Relaxed crystal structures

AsTe2 (C2/m), relaxed in vdW-DF-cx:
{"group": "C2/m", "cell": {"a": 14.652, "b": 3.978, "c": 5.875, "beta": 98.29}, "sites": [["As", "4i", 0.184, 0, 0.2373], ["Te", "4i", 0.1754, 0, 0.7162], ["Te", "4i", 0.4655, 0, 0.7667]]}

ErAsTe (Pnma), relaxed in vdW-DF-cx:
{"group": "Pnma", "cell": {"a": 7.392, "b": 4, "c": 9.719}, "sites": [["Er", "4c", 0.2335, 0.25, 0.1588], ["As", "4c", 0.1004, 0.25, 0.46], ["Te", "4c", 0.0838, 0.25, 0.8525]]}

ZrAsTe (Immm), relaxed in vdW-DF-cx:
{"group": "Immm", "cell": {"a": 3.684, "b": 5.416, "c": 13.444}, "sites": [["Zr", "4i", 0, 0, 0.3801], ["As", "4g", 0, 0.241, 0], ["Te", "4j", 0.5, 0, 0.2079]]}

InAsTe3 (P21/m), relaxed in vdW-DF-cx:
{"group": "P2_1/m", "cell": {"a": 7.009, "b": 4.174, "c": 9.945, "beta": 90.2}, "sites": [["In", "2e", 0.0884, 0.25, 0.3141], ["As", "2e", 0.4049, 0.25, 0.6983], ["Te", "2e", 0.0841, 0.25, 0.8544], ["Te", "2e", 0.4414, 0.25, 0.1485], ["Te", "2e", 0.7447, 0.25, 0.4988]]}

InAsTe3 (R3m), relaxed in vdW-DF-cx:
{"group": "R3m", "cell": {"a": 4.182, "c": 28.34}, "sites": [["In", "3a", 0, 0, 0.6022], ["As", "3a", 0, 0, 0.4003], ["Te", "3a", 0, 0, 0.0024], ["Te", "3a", 0, 0, 0.787], ["Te", "3a", 0, 0, 0.2121]]}

ScAsTe (Pnma), relaxed in vdW-DF-cx:
{"group": "Pnma", "cell": {"a": 7.168, "b": 3.897, "c": 9.353}, "sites": [["Sc", "4c", 0.2378, 0.25, 0.1588], ["As", "4c", 0.1047, 0.25, 0.4583], ["Te", "4c", 0.0783, 0.25, 0.8515]]}

SiAs4Te7 (P-3m1), relaxed in vdW-DF-cx:
{"group": "P-3m1", "cell": {"a": 4.061, "c": 22.456}, "sites": [["Si", "1a", 0, 0, 0], ["As", "2d", "1/3", "2/3", 0.1564], ["As", "2d", "1/3", "2/3", 0.4187], ["Te", "1b", 0, 0, 0.5], ["Te", "2c", 0, 0, 0.2274], ["Te", "2d", "1/3", "2/3", 0.6527], ["Te", "2d", "1/3", "2/3", 0.9271]]}

SiAs4Te7 (P-3m1), relaxed in r2SCAN:
{"group": "P-3m1", "cell": {"a": 4.066, "c": 23.867}, "sites": [["Si", "1a", 0, 0, 0], ["As", "2d", "1/3", "2/3", 0.1489], ["As", "2d", "1/3", "2/3", 0.4225], ["Te", "1b", 0, 0, 0.5], ["Te", "2c", 0, 0, 0.2149], ["Te", "2d", "1/3", "2/3", 0.6441], ["Te", "2d", "1/3", "2/3", 0.9309]]}
